Relaxed point defects in Zr3NiAs2 (Pnma)

Each is one defect in a periodic cell, named by the atoms that it adds and removes. Nearby atoms may have rearranged, and its site needn't be the most stable one. Unless it was free, the lattice is the bulk crystal's, which may come from another functional.

One interstitial N atom (As24NNi12Zr36), relaxed in r2SCAN with the lattice free:
73
Lattice="0.1181 0 10.6429 10.794 0 0.1204 0 11.3264 0" pbc="T T T"
As 8.714 0.941 0.129
As 8.714 4.719 0.114
As 8.714 8.49 0.114
Zr 4.002 0.941 0.751
Zr 3.975 4.707 0.787
Zr 3.975 8.502 0.787
Zr 0.617 0.941 1.236
Zr 0.519 4.686 1.226
Zr 0.519 8.523 1.226
Ni 6.729 0.941 1.361
Ni 6.738 4.716 1.364
Ni 6.738 8.493 1.364
As 5.653 2.827 2.101
As 5.653 6.604 2.088
As 5.653 10.382 2.101
Zr 8.483 2.838 2.338
Zr 8.483 10.371 2.338
N 2.611 0.941 2.352
Zr 8.493 6.604 2.354
As 0.249 2.862 3.278
As 0.317 6.604 3.25
As 0.249 10.347 3.278
Zr 3.283 2.725 3.369
Zr 3.299 6.604 3.388
Zr 3.283 10.484 3.369
Ni 1.607 4.707 3.768
Ni 1.607 8.502 3.768
Ni 1.418 0.941 3.917
Zr 6.023 4.722 4.125
Zr 6.023 8.487 4.125
Zr 6.061 0.941 4.153
Zr 9.591 0.941 4.744
Zr 9.608 4.734 4.734
Zr 9.608 8.475 4.734
As 7.558 2.844 5.412
As 7.558 6.604 5.4
As 7.558 10.365 5.412
As 3.432 0.941 5.544
As 3.393 4.712 5.462
As 3.393 8.497 5.462
Zr 1.357 2.834 5.941
Zr 1.347 6.604 5.934
Zr 1.357 10.375 5.941
Zr 4.98 2.844 6.713
Ni 9.481 2.824 6.734
Zr 4.963 6.604 6.702
Zr 4.98 10.365 6.713
Ni 9.481 10.385 6.734
Ni 9.461 6.604 6.757
As 10.64 0.941 7.421
As 10.631 4.72 7.412
As 10.631 8.489 7.412
Zr 7.776 0.941 7.627
Zr 7.767 4.709 7.62
Zr 7.767 8.5 7.62
Zr 2.422 0.941 8.341
Zr 2.414 4.743 8.323
Zr 2.414 8.466 8.323
As 5.241 0.941 8.721
As 5.232 4.728 8.731
As 5.232 8.48 8.731
Ni 4.129 2.837 9.431
Zr 10.285 2.825 9.412
Zr 10.306 6.604 9.422
Ni 4.129 10.372 9.431
Zr 10.285 10.384 9.412
Ni 4.121 6.604 9.475
Zr 6.782 2.833 10.054
Zr 6.782 6.604 10.054
Zr 6.782 10.376 10.054
As 2.042 2.872 10.391
As 2.042 10.337 10.391
As 2.064 6.604 10.499
